Relaxed structures from a DFT study of Si2H6 adsorbed on Si-terminated NiSi2(111) precovered with 3.3 acac per nm²

They can include metastable forms and reference structures, such as a clean host or a free molecule. Learned potentials proposed many of the starting structures, and made any amorphous part.

A slab (C25H41Ni48O10Si98), relaxed in rev-vdW-DF2 with the first 72 atoms held:
222
Lattice="13.3188 0 0 -6.6594 11.5344 0 0 0 32.5" pbc="T T F"
Si 2.22 0 6
Si 8.879 0 6
Si -1.11 1.922 6
Si 5.549 1.922 6
Si 2.22 3.845 6
Si 8.879 3.845 6
Si -1.11 5.767 6
Si 5.55 5.767 6
Si -4.44 7.69 6
Si 2.22 7.69 6
Si -1.11 9.612 6
Si 5.55 9.612 6
Ni 4.44 0 6.785
Ni 11.099 0 6.785
Ni 1.11 1.922 6.785
Ni 7.769 1.922 6.785
Ni -2.22 3.845 6.785
Ni 4.44 3.845 6.785
Ni 1.11 5.767 6.785
Ni 7.769 5.767 6.785
Ni -2.22 7.69 6.785
Ni 4.44 7.69 6.785
Ni -5.549 9.612 6.785
Ni 1.11 9.612 6.785
Si 0 0 7.57
Si 6.659 0 7.57
Si 3.33 1.922 7.57
Si 9.989 1.922 7.57
Si 0 3.845 7.57
Si 6.659 3.845 7.57
Si -3.33 5.767 7.57
Si 3.33 5.767 7.57
Si 0 7.69 7.57
Si 6.659 7.69 7.57
Si -3.33 9.612 7.57
Si 3.33 9.612 7.57
Si 4.44 0 9.139
Si 11.099 0 9.139
Si 1.11 1.922 9.139
Si 7.769 1.922 9.139
Si -2.22 3.845 9.139
Si 4.44 3.845 9.139
Si 1.11 5.767 9.139
Si 7.769 5.767 9.139
Si -2.22 7.69 9.139
Si 4.44 7.69 9.139
Si -5.549 9.612 9.139
Si 1.11 9.612 9.139
Ni 0 0 9.924
Ni 6.659 0 9.924
Ni 3.33 1.922 9.924
Ni 9.989 1.922 9.924
Ni 0 3.845 9.924
Ni 6.659 3.845 9.924
Ni -3.33 5.767 9.924
Ni 3.33 5.767 9.924
Ni 0 7.69 9.924
Ni 6.659 7.69 9.924
Ni -3.33 9.612 9.924
Ni 3.33 9.612 9.924
Si 2.22 0 10.709
Si 8.879 0 10.709
Si -1.11 1.922 10.709
Si 5.549 1.922 10.709
Si 2.22 3.845 10.709
Si 8.879 3.845 10.709
Si -1.11 5.767 10.709
Si 5.55 5.767 10.709
Si -4.44 7.69 10.709
Si 2.22 7.69 10.709
Si -1.11 9.612 10.709
Si 5.55 9.612 10.709
Si 0.009 0.013 12.288
Si 6.667 0.014 12.293
Si 3.342 1.937 12.292
Si 9.993 1.938 12.285
Si 0.009 3.86 12.295
Si 6.668 3.857 12.295
Si -3.324 5.781 12.293
Si 3.339 5.784 12.294
Si 0.011 7.705 12.296
Si 6.669 7.703 12.295
Si -3.323 9.621 12.291
Si 3.34 9.634 12.289
Ni 2.234 0.01 13.047
Ni 5.556 1.933 13.042
Ni 2.236 3.857 13.048
Ni -1.109 5.781 13.035
Ni 5.553 5.781 13.033
Ni 2.24 7.713 13.037
Ni -1.108 9.624 13.028
Ni 5.555 9.626 13.048
Ni 8.886 0.018 13.057
Ni -1.113 1.935 13.051
Ni 8.891 3.855 13.06
Ni -4.431 7.7 13.052
Si 1.116 1.931 13.827
Si 1.118 5.789 13.832
Si -5.544 9.621 13.85
Si 1.108 9.624 13.85
Si 4.454 0.008 13.892
Si 11.102 0.005 13.867
Si 7.769 1.935 13.868
Si -2.21 3.863 13.884
Si 4.459 3.856 13.892
Si 7.768 5.777 13.862
Si -2.209 7.705 13.89
Si 4.455 7.698 13.896
Si 2.236 0.008 15.466
Si 8.891 0.017 15.472
Si 5.562 1.932 15.475
Si 12.201 1.93 15.458
Si 8.903 3.849 15.48
Si 2.254 3.865 15.483
Si -1.103 5.802 15.471
Si 5.55 5.777 15.463
Si -4.427 7.706 15.487
Si 2.244 7.707 15.466
Si -1.108 9.62 15.458
Si 5.556 9.63 15.458
Ni 1.119 1.93 16.096
Ni 1.127 5.791 16.097
Ni 7.772 5.776 16.135
Ni -5.549 9.624 16.133
Ni 1.113 9.617 16.119
Ni 4.463 0.014 16.18
Ni 11.097 0.005 16.17
Ni 7.786 1.927 16.16
Ni -2.198 3.88 16.187
Ni 4.465 3.859 16.187
Ni -2.208 7.717 16.184
Ni 4.461 7.708 16.192
Si 0.023 0.022 16.923
Si 0.088 3.858 16.919
Si 10.005 1.948 16.959
Si 3.291 1.96 16.984
Si 6.746 3.85 17.017
Si -3.37 5.835 16.991
Si 3.287 5.817 17.004
Si 0.091 7.69 17.016
Si 6.728 7.689 16.999
Si 3.281 9.639 16.977
Si -3.369 9.672 17.003
Si 0.08 11.516 17.003
H 5.377 1.659 18.3
H 5.396 5.492 18.343
H -1.283 9.329 18.317
H 5.49 9.509 18.331
H -1.209 5.55 18.373
O 0.34 3.668 18.69
O 3.003 1.959 18.767
O 3.015 5.812 18.79
O 9.694 5.856 18.787
O 0.36 7.603 18.823
O 7.052 7.655 18.823
O -3.649 9.71 18.792
O 3.065 9.728 18.761
O 0.397 11.495 18.808
O 7.04 3.752 18.85
C 5.128 1.164 19.243
C -1.538 4.927 19.21
C 5.127 4.986 19.274
C -1.544 8.85 19.264
C 5.214 8.999 19.258
C -0.639 3.918 19.541
C 3.805 1.327 19.612
C -2.855 5.156 19.599
C 3.804 5.177 19.639
C 3.885 9.159 19.622
C 6.168 0.34 19.694
C 6.134 4.12 19.722
C -0.556 7.962 19.7
C 6.18 8.081 19.697
C -2.851 9.104 19.657
H 12.09 2.03 20.28
H 2.239 0.199 20.481
H 2.424 3.831 20.502
H 2.655 7.707 20.531
H 9.518 3.529 20.601
C -0.723 2.94 20.662
H 9.94 0.573 20.848
C 3.113 0.78 20.815
C 3.086 4.649 20.837
C 9.769 4.589 20.792
C 3.193 8.624 20.831
H 8.825 5.126 20.947
H -3.679 7.597 20.925
C -3.51 8.688 20.933
H 0.293 2.639 20.955
H -0.061 6.332 20.989
H -4.488 9.18 21.012
C 6.299 3.585 21.112
H 7.232 6.914 21.127
C -0.384 7.381 21.068
C 6.307 7.501 21.073
C -0.226 11.413 21.089
H 7.192 2.949 21.157
H 2.435 5.437 21.248
H 2.431 9.349 21.152
H -0.431 10.334 21.183
H 6.573 11.082 21.156
H 7.504 0.021 21.302
H 5.462 6.827 21.287
H 3.762 0.14 21.423
H 2.735 1.603 21.447
H 5.431 2.976 21.405
H -1.267 3.317 21.535
H 3.758 4.288 21.623
H 0.405 7.933 21.608
H 10.381 4.639 21.704
H -1.303 7.436 21.664
H 3.869 8.403 21.665
H 5.845 0.43 21.833
H 6.394 4.405 21.843
H 6.32 8.286 21.843
H -2.903 8.935 21.818
Si 10.377 0.529 22.276
Si 5.961 11.374 22.485
H 10.197 1.887 22.877
H 2.825 11.128 23.027
H 0.11 0.892 23.175
H 6.033 10.138 23.326

A slab (C25H41Ni48O10Si98), relaxed in rev-vdW-DF2 with the first 72 atoms held:
222
Lattice="13.3188 0 0 -6.6594 11.5344 0 0 0 32.5" pbc="T T F"
Si 2.22 0 6
Si 8.879 0 6
Si -1.11 1.922 6
Si 5.549 1.922 6
Si 2.22 3.845 6
Si 8.879 3.845 6
Si -1.11 5.767 6
Si 5.55 5.767 6
Si -4.44 7.69 6
Si 2.22 7.69 6
Si -1.11 9.612 6
Si 5.55 9.612 6
Ni 4.44 0 6.785
Ni 11.099 0 6.785
Ni 1.11 1.922 6.785
Ni 7.769 1.922 6.785
Ni -2.22 3.845 6.785
Ni 4.44 3.845 6.785
Ni 1.11 5.767 6.785
Ni 7.769 5.767 6.785
Ni -2.22 7.69 6.785
Ni 4.44 7.69 6.785
Ni -5.549 9.612 6.785
Ni 1.11 9.612 6.785
Si 0 0 7.57
Si 6.659 0 7.57
Si 3.33 1.922 7.57
Si 9.989 1.922 7.57
Si 0 3.845 7.57
Si 6.659 3.845 7.57
Si -3.33 5.767 7.57
Si 3.33 5.767 7.57
Si 0 7.69 7.57
Si 6.659 7.69 7.57
Si -3.33 9.612 7.57
Si 3.33 9.612 7.57
Si 4.44 0 9.139
Si 11.099 0 9.139
Si 1.11 1.922 9.139
Si 7.769 1.922 9.139
Si -2.22 3.845 9.139
Si 4.44 3.845 9.139
Si 1.11 5.767 9.139
Si 7.769 5.767 9.139
Si -2.22 7.69 9.139
Si 4.44 7.69 9.139
Si -5.549 9.612 9.139
Si 1.11 9.612 9.139
Ni 0 0 9.924
Ni 6.659 0 9.924
Ni 3.33 1.922 9.924
Ni 9.989 1.922 9.924
Ni 0 3.845 9.924
Ni 6.659 3.845 9.924
Ni -3.33 5.767 9.924
Ni 3.33 5.767 9.924
Ni 0 7.69 9.924
Ni 6.659 7.69 9.924
Ni -3.33 9.612 9.924
Ni 3.33 9.612 9.924
Si 2.22 0 10.709
Si 8.879 0 10.709
Si -1.11 1.922 10.709
Si 5.549 1.922 10.709
Si 2.22 3.845 10.709
Si 8.879 3.845 10.709
Si -1.11 5.767 10.709
Si 5.55 5.767 10.709
Si -4.44 7.69 10.709
Si 2.22 7.69 10.709
Si -1.11 9.612 10.709
Si 5.55 9.612 10.709
Si 6.668 0.016 12.299
Si 3.336 1.917 12.28
Si 10.004 1.944 12.297
Si -0.006 3.841 12.295
Si 6.673 3.863 12.304
Si -3.337 5.783 12.293
Si 3.362 5.78 12.283
Si -0.006 7.704 12.295
Si 6.662 7.715 12.299
Si -3.331 9.626 12.278
Si 3.353 9.639 12.294
Si 6.657 11.532 12.304
Ni 8.903 0.021 13.035
Ni -1.105 1.92 13.043
Ni 5.545 1.932 13.035
Ni 2.245 3.838 13.028
Ni -1.131 5.767 13.05
Ni 5.566 5.79 13.042
Ni -4.437 7.714 13.036
Ni 2.242 7.707 13.006
Ni -1.123 9.62 13.043
Ni 8.896 3.867 13.06
Ni 5.543 9.62 13.088
Ni -4.436 11.531 13.066
Si 1.12 5.774 13.661
Si 1.107 1.921 13.831
Si 7.777 1.935 13.825
Si 1.121 9.628 13.771
Si 4.444 0.007 13.875
Si 11.11 0.021 13.949
Si -2.208 3.825 13.924
Si 4.467 3.865 13.872
Si 7.777 5.788 13.875
Si -2.234 7.69 13.873
Si 4.439 7.692 13.93
Si 7.76 9.613 13.88
Si 2.236 3.884 15.42
Si -4.435 7.723 15.443
Si 2.217 7.714 15.441
Si 2.23 -0.001 15.473
Si 8.903 0.033 15.485
Si -1.094 1.92 15.514
Si 5.544 1.955 15.451
Si 8.911 3.859 15.511
Si -1.152 5.743 15.514
Si 5.561 5.808 15.505
Si -1.131 9.618 15.465
Si 5.51 9.615 15.569
Ni 1.062 5.823 15.854
Ni 1.109 9.64 16.003
Ni 7.765 1.948 16.078
Ni 1.149 1.959 16.094
Ni 7.804 5.816 16.146
Ni 4.462 0.007 16.191
Ni -2.185 3.811 16.234
Ni 4.46 3.89 16.177
Ni -2.234 7.685 16.174
Ni 4.364 7.677 16.248
Ni 7.751 9.613 16.166
Ni 11.092 0.028 16.271
Si 0.042 7.726 16.834
Si 6.716 0.03 16.907
Si 3.356 1.944 16.884
Si 6.717 3.89 16.937
Si 0.061 0.055 16.997
Si 0.167 3.953 16.994
Si -3.291 5.73 17.023
Si 3.127 5.702 17.029
Si 6.597 7.711 17.019
Si -3.341 9.609 16.951
Si 3.245 9.646 17.045
Si 9.901 1.974 17.155
H 8.744 7.468 18.373
O 2.324 5.38 18.497
O 0.373 7.619 18.498
O 0.606 0.214 18.629
O 7.142 3.856 18.628
O 0.546 11.376 18.562
C 1.097 4.622 18.74
O 2.861 9.9 18.736
O -3.143 5.503 18.823
O 6.341 7.776 18.818
O 9.638 2.181 18.902
H 2.204 2.773 19.063
H 4.693 2.859 19.324
C 8.456 6.976 19.306
C -0.231 6.746 19.369
C 0.079 5.436 19.458
H 5.424 9.755 19.494
C 1.479 3.413 19.588
H -1.854 10.543 19.573
H 4.953 11.455 19.569
C 6.771 3.137 19.673
C 9.322 5.954 19.702
C 7.143 7.213 19.698
H -2.012 7.906 19.661
C 0.244 10.819 19.707
H 0.597 2.792 19.805
H 2.792 7.359 19.77
C 2.314 9.419 19.82
C -6.288 11.093 19.77
C 9.021 2 20.039
C 5.619 10.707 20.017
C 5.352 3.289 20.106
H 5.279 0.593 20.182
H 5.069 4.352 20.161
H -0.522 4.866 20.174
C -1.128 11.059 20.234
H -4.243 11.184 20.224
C -1.226 7.414 20.263
C 7.687 2.342 20.35
C 2.952 8.226 20.442
C 1.147 9.982 20.363
H 1.928 3.758 20.538
H 4.037 8.37 20.532
C -5.217 10.846 20.588
H 5.488 6.469 20.811
H -0.733 8.199 20.854
H 9.871 0.279 20.987
C 9.38 5.287 21.038
H -1.681 6.701 20.96
C 6.494 6.873 20.992
C 9.849 1.375 21.12
H 10.887 1.729 21.052
H 5.146 2.798 21.066
H 10.296 4.684 21.099
H 5.424 10.558 21.085
H 8.526 4.602 21.16
H 7.343 1.956 21.313
H 0.83 9.586 21.328
H -1.251 10.689 21.259
H 2.518 7.991 21.422
H 7.078 6.171 21.593
H 6.388 7.806 21.578
H -0.274 1.903 21.909
H 9.356 6.019 21.857
C -5.26 10.176 21.874
H -3.295 9.295 21.985
H 9.449 1.585 22.12
O 7.037 9.728 22.42
H 1.249 5.385 22.53
C -3.914 10.002 22.564
H -3.364 10.954 22.61
H 1.878 1.888 23.034
Si 0.452 2.321 23.142
H -1.072 5.123 23.171
Si 0.322 4.649 23.44
H -4.066 9.607 23.575
H -0.171 1.64 24.317
H 0.662 5.001 24.852

A slab (C25H41Ni48O10Si98), relaxed in rev-vdW-DF2 with the first 72 atoms held:
222
Lattice="13.3188 0 0 -6.6594 11.5344 0 0 0 32.5" pbc="T T F"
Si 2.22 0 6
Si 8.879 0 6
Si -1.11 1.922 6
Si 5.549 1.922 6
Si 2.22 3.845 6
Si 8.879 3.845 6
Si -1.11 5.767 6
Si 5.55 5.767 6
Si -4.44 7.69 6
Si 2.22 7.69 6
Si -1.11 9.612 6
Si 5.55 9.612 6
Ni 4.44 0 6.785
Ni 11.099 0 6.785
Ni 1.11 1.922 6.785
Ni 7.769 1.922 6.785
Ni -2.22 3.845 6.785
Ni 4.44 3.845 6.785
Ni 1.11 5.767 6.785
Ni 7.769 5.767 6.785
Ni -2.22 7.69 6.785
Ni 4.44 7.69 6.785
Ni -5.549 9.612 6.785
Ni 1.11 9.612 6.785
Si 0 0 7.57
Si 6.659 0 7.57
Si 3.33 1.922 7.57
Si 9.989 1.922 7.57
Si 0 3.845 7.57
Si 6.659 3.845 7.57
Si -3.33 5.767 7.57
Si 3.33 5.767 7.57
Si 0 7.69 7.57
Si 6.659 7.69 7.57
Si -3.33 9.612 7.57
Si 3.33 9.612 7.57
Si 4.44 0 9.139
Si 11.099 0 9.139
Si 1.11 1.922 9.139
Si 7.769 1.922 9.139
Si -2.22 3.845 9.139
Si 4.44 3.845 9.139
Si 1.11 5.767 9.139
Si 7.769 5.767 9.139
Si -2.22 7.69 9.139
Si 4.44 7.69 9.139
Si -5.549 9.612 9.139
Si 1.11 9.612 9.139
Ni 0 0 9.924
Ni 6.659 0 9.924
Ni 3.33 1.922 9.924
Ni 9.989 1.922 9.924
Ni 0 3.845 9.924
Ni 6.659 3.845 9.924
Ni -3.33 5.767 9.924
Ni 3.33 5.767 9.924
Ni 0 7.69 9.924
Ni 6.659 7.69 9.924
Ni -3.33 9.612 9.924
Ni 3.33 9.612 9.924
Si 2.22 0 10.709
Si 8.879 0 10.709
Si -1.11 1.922 10.709
Si 5.549 1.922 10.709
Si 2.22 3.845 10.709
Si 8.879 3.845 10.709
Si -1.11 5.767 10.709
Si 5.55 5.767 10.709
Si -4.44 7.69 10.709
Si 2.22 7.69 10.709
Si -1.11 9.612 10.709
Si 5.55 9.612 10.709
Si 0.009 0.02 12.285
Si 6.669 0.011 12.292
Si 3.344 1.94 12.294
Si 9.989 1.934 12.284
Si 0.005 3.863 12.292
Si 6.67 3.855 12.297
Si -3.316 5.778 12.302
Si 3.336 5.785 12.296
Si 0.011 7.703 12.296
Si 6.668 7.705 12.298
Si -3.319 9.622 12.289
Si 3.331 9.638 12.297
Ni 2.238 0.012 13.039
Ni -1.116 1.939 13.048
Ni 5.564 1.926 13.035
Ni 2.224 3.861 13.036
Ni 5.553 5.782 13.041
Ni -4.426 7.701 13.043
Ni 2.232 7.709 13.034
Ni -1.107 9.623 13.029
Ni 5.554 9.637 13.034
Ni 8.874 0.024 13.077
Ni 8.892 3.846 13.053
Ni -1.095 5.78 13.056
Si 1.114 1.933 13.809
Si 7.777 5.773 13.844
Si -5.544 9.622 13.836
Si 4.458 0.006 13.884
Si 11.095 0.013 13.862
Si 7.761 1.945 13.914
Si 4.452 3.847 13.854
Si -2.216 3.864 13.885
Si 1.131 5.788 13.887
Si -2.204 7.703 13.889
Si 4.449 7.709 13.87
Si 1.106 9.618 13.861
Si 5.551 9.654 15.441
Si 2.234 0.004 15.454
Si 8.865 0.041 15.503
Si 5.559 1.929 15.473
Si 12.193 1.937 15.453
Si 2.245 3.856 15.467
Si 8.887 3.853 15.486
Si -1.071 5.806 15.5
Si 5.541 5.774 15.479
Si -4.422 7.707 15.481
Si 2.248 7.706 15.474
Si -1.106 9.618 15.463
Ni 1.111 1.917 16.068
Ni 4.442 3.839 16.126
Ni 7.77 5.779 16.106
Ni -5.556 9.623 16.114
Ni 1.106 9.616 16.13
Ni 4.461 0.008 16.165
Ni 11.081 0.027 16.162
Ni 7.752 1.964 16.236
Ni -2.202 3.889 16.18
Ni 1.18 5.782 16.183
Ni -2.2 7.714 16.18
Ni 4.466 7.731 16.151
Si 0.014 0.021 16.912
Si 0.088 3.828 16.911
Si 3.285 1.956 16.959
Si 9.995 1.969 16.968
Si 3.429 5.798 17.03
Si 9.934 5.842 16.994
Si 6.713 7.684 16.956
Si -3.38 9.674 16.983
Si 3.287 9.651 16.963
Si 0.062 11.509 17.026
Si 6.621 3.948 17.059
Si 0.106 7.684 17.058
H 5.327 1.568 18.323
H -1.204 5.497 18.288
H -1.339 9.269 18.303
H 5.502 9.515 18.327
O 2.966 1.939 18.733
O 0.245 3.54 18.662
O 3.904 5.787 18.733
O 3.076 9.78 18.748
O 6.537 4.314 18.785
O 9.722 5.942 18.8
O 6.977 7.57 18.755
O -3.684 9.736 18.757
O 0.322 11.406 18.825
O 0.316 7.586 18.876
C -1.528 4.945 19.174
C 5.2 8.981 19.232
C 5.047 1.063 19.253
C -1.61 8.822 19.262
C -0.701 3.889 19.518
C 3.72 1.278 19.591
C -2.799 5.302 19.627
C 6.099 7.983 19.63
C -2.91 9.127 19.645
C 3.878 9.183 19.603
C 6.062 0.213 19.706
H 1.606 5.495 19.71
C -0.627 7.953 19.734
C 3.68 4.976 19.757
C 5.975 3.879 19.893
H 7.537 2.45 20.215
H 11.827 2.104 20.324
C 4.664 4.151 20.299
C 2.337 5.074 20.413
H 2.078 0.265 20.466
H 2.598 7.777 20.513
C -0.849 2.942 20.66
H 9.749 0.542 20.837
C 2.981 0.802 20.796
C 6.887 3.117 20.804
H 1.991 4.089 20.757
C 3.174 8.669 20.814
H 0.135 2.514 20.901
C -3.588 8.777 20.931
H 9.755 3.877 21.033
C 9.945 4.96 20.962
H 5.33 6.551 21.022
H 7.093 6.739 21.025
C 6.147 7.29 20.951
H -3.739 7.687 20.99
H -4.574 9.257 20.962
H 6.443 11.201 21.05
H 8.988 5.481 21.089
H -0.325 6.313 21.081
C -0.476 7.404 21.116
H 2.439 9.42 21.14
H -0.3 10.154 21.107
C -0.348 11.253 21.091
H 4.369 3.651 21.226
H 7.544 3.818 21.344
H 2.382 5.741 21.294
H 3.58 0.147 21.437
H 7.298 0.088 21.419
H 2.648 1.671 21.391
H 6.33 2.539 21.552
H -1.29 3.396 21.554
H 0.423 7.837 21.59
H 3.844 8.413 21.642
H -1.34 7.635 21.749
H 5.559 0.069 21.806
H -2.691 5.23 21.783
H 6.055 7.992 21.791
H -3.002 9.086 21.811
Si 10.243 0.547 22.247
Si 5.803 11.302 22.392
H 10.144 1.94 22.784
H 5.827 9.955 23.043
H 2.684 11.223 23.078
H -0.046 0.689 23.249

A slab (C25H41Ni48O10Si98), relaxed in rev-vdW-DF2 with the first 72 atoms held:
222
Lattice="13.3188 0 0 -6.6594 11.5344 0 0 0 32.5" pbc="T T F"
Si 2.22 0 6
Si 8.879 0 6
Si -1.11 1.922 6
Si 5.549 1.922 6
Si 2.22 3.845 6
Si 8.879 3.845 6
Si -1.11 5.767 6
Si 5.55 5.767 6
Si -4.44 7.69 6
Si 2.22 7.69 6
Si -1.11 9.612 6
Si 5.55 9.612 6
Ni 4.44 0 6.785
Ni 11.099 0 6.785
Ni 1.11 1.922 6.785
Ni 7.769 1.922 6.785
Ni -2.22 3.845 6.785
Ni 4.44 3.845 6.785
Ni 1.11 5.767 6.785
Ni 7.769 5.767 6.785
Ni -2.22 7.69 6.785
Ni 4.44 7.69 6.785
Ni -5.549 9.612 6.785
Ni 1.11 9.612 6.785
Si 0 0 7.57
Si 6.659 0 7.57
Si 3.33 1.922 7.57
Si 9.989 1.922 7.57
Si 0 3.845 7.57
Si 6.659 3.845 7.57
Si -3.33 5.767 7.57
Si 3.33 5.767 7.57
Si 0 7.69 7.57
Si 6.659 7.69 7.57
Si -3.33 9.612 7.57
Si 3.33 9.612 7.57
Si 4.44 0 9.139
Si 11.099 0 9.139
Si 1.11 1.922 9.139
Si 7.769 1.922 9.139
Si -2.22 3.845 9.139
Si 4.44 3.845 9.139
Si 1.11 5.767 9.139
Si 7.769 5.767 9.139
Si -2.22 7.69 9.139
Si 4.44 7.69 9.139
Si -5.549 9.612 9.139
Si 1.11 9.612 9.139
Ni 0 0 9.924
Ni 6.659 0 9.924
Ni 3.33 1.922 9.924
Ni 9.989 1.922 9.924
Ni 0 3.845 9.924
Ni 6.659 3.845 9.924
Ni -3.33 5.767 9.924
Ni 3.33 5.767 9.924
Ni 0 7.69 9.924
Ni 6.659 7.69 9.924
Ni -3.33 9.612 9.924
Ni 3.33 9.612 9.924
Si 2.22 0 10.709
Si 8.879 0 10.709
Si -1.11 1.922 10.709
Si 5.549 1.922 10.709
Si 2.22 3.845 10.709
Si 8.879 3.845 10.709
Si -1.11 5.767 10.709
Si 5.55 5.767 10.709
Si -4.44 7.69 10.709
Si 2.22 7.69 10.709
Si -1.11 9.612 10.709
Si 5.55 9.612 10.709
Si -0.008 0.017 12.291
Si 3.33 1.937 12.29
Si 9.984 1.933 12.301
Si -0.009 3.859 12.281
Si 6.685 3.868 12.294
Si -3.32 5.766 12.306
Si 3.327 5.792 12.296
Si 0.004 7.689 12.284
Si 6.683 7.719 12.301
Si -3.323 9.61 12.293
Si 3.342 9.625 12.303
Si 0.029 11.531 12.289
Ni 2.204 0.007 13.032
Ni 8.891 -0.001 13.047
Ni -1.117 1.939 13.037
Ni 5.578 1.935 13.011
Ni 2.203 3.856 13.032
Ni 5.565 5.796 13.013
Ni -4.41 7.694 13.034
Ni 2.207 7.707 13.034
Ni 8.876 3.844 13.088
Ni -1.101 5.773 13.069
Ni -1.089 9.592 13.055
Ni 5.568 9.64 13.063
Si 4.451 3.863 13.742
Si -2.209 11.532 13.665
Si 4.437 7.712 13.811
Si 11.094 0.017 13.901
Si 1.092 1.927 13.851
Si 7.782 1.901 13.931
Si -2.221 3.851 13.871
Si 1.117 5.784 13.888
Si 7.779 5.794 13.883
Si -2.209 7.681 13.929
Si -5.529 9.6 13.892
Si 1.128 9.621 13.937
Si 5.573 1.939 15.449
Si -1.12 1.952 15.441
Si 2.214 3.847 15.439
Si 5.546 5.82 15.444
Si 8.85 3.843 15.549
Si -1.072 5.776 15.482
Si -4.393 7.694 15.489
Si 2.206 7.725 15.479
Si -1.117 9.636 15.477
Si 5.581 9.639 15.515
Si -4.468 11.522 15.477
Si 2.226 11.533 15.524
Ni 4.396 0.061 15.856
Ni 4.46 3.878 15.965
Ni 1.093 1.91 16.137
Ni 4.42 7.737 16.059
Ni 11.122 0.046 16.18
Ni 7.724 1.896 16.25
Ni -2.224 3.866 16.151
Ni 1.163 5.763 16.195
Ni 7.74 5.8 16.167
Ni -2.167 7.693 16.241
Ni -5.487 9.596 16.186
Ni 1.103 9.626 16.261
Si 3.374 1.981 16.781
Si 0.024 3.828 16.93
Si 3.425 5.795 16.927
Si 9.931 1.979 17.045
Si 6.607 3.885 16.97
Si 9.92 5.751 17.003
Si 6.621 7.742 17.021
Si 3.392 9.643 17.035
Si -3.201 9.745 17.018
Si -6.604 11.494 17.01
Si 0.104 7.67 17.095
Si -0.224 11.469 17.082
H -1.246 5.806 18.13
H 12.104 1.729 18.254
O 3.676 2.034 18.453
O 4.115 5.572 18.526
O -1.11 11.236 18.531
O 6.438 4.105 18.677
O 6.165 8.161 18.651
O 3.782 9.696 18.727
O 9.733 5.437 18.792
C -2.386 10.554 18.756
O -6.487 11.308 18.81
O 9.782 2.29 18.861
O 0.438 7.411 18.932
C -1.363 5.969 19.199
H -1.364 8.73 19.196
C 3.036 1.208 19.338
C 11.872 1.372 19.259
C -3.385 11.421 19.434
H 1.277 2.41 19.586
C 12.683 0.322 19.683
C 10.637 1.808 19.73
H 1.761 5.011 19.744
C 3.88 5.103 19.723
C -2.64 5.675 19.671
C -0.362 6.766 19.749
C -2.086 9.385 19.68
H 6.184 1.547 19.834
C 5.905 3.642 19.783
C 5.814 7.798 19.855
H -3.002 8.806 19.888
C 3.647 9.092 19.893
H 7.146 6.136 19.994
H 1.531 9.288 20.071
C 2.059 1.932 20.206
H 7.638 2.485 20.22
H -4.016 10.889 20.151
C 2.578 5.471 20.334
H 2.442 6.559 20.25
C 6.553 2.442 20.378
C 4.776 4.231 20.354
C 4.604 8.227 20.427
C 6.816 6.988 20.611
H -1.667 9.763 20.631
C 2.436 9.519 20.659
H 2.571 2.734 20.758
H 7.713 7.609 20.793
H 2.442 10.615 20.784
H 1.594 1.254 20.933
C 6.045 11.23 21.042
C 10.151 1.767 21.144
C -3.097 5.691 21.095
H 6.818 10.451 21.066
H 9.277 1.103 21.238
H 9.276 5.138 21.177
C -0.189 7.026 21.214
H 4.482 3.863 21.338
H 5.081 10.753 21.271
H 6.307 2.321 21.443
H 9.808 2.775 21.428
H 2.498 5.151 21.381
H -3.286 6.727 21.43
H 0.763 7.529 21.405
H 4.411 7.874 21.442
H 6.427 6.627 21.572
H -0.996 7.681 21.583
H 2.376 9.048 21.65
H -0.31 3.52 21.743
H 12.911 0.44 21.824
H 10.928 1.447 21.845
H -2.348 5.256 21.768
H -0.228 6.091 21.789
Si 0.075 3.394 23.182
H 1.37 4.105 23.405
H 0.27 1.948 23.505
H 10.421 3.63 24.313
H -1.733 5.754 24.361
Si -1.582 4.284 24.584
H -1.222 4.056 26.015
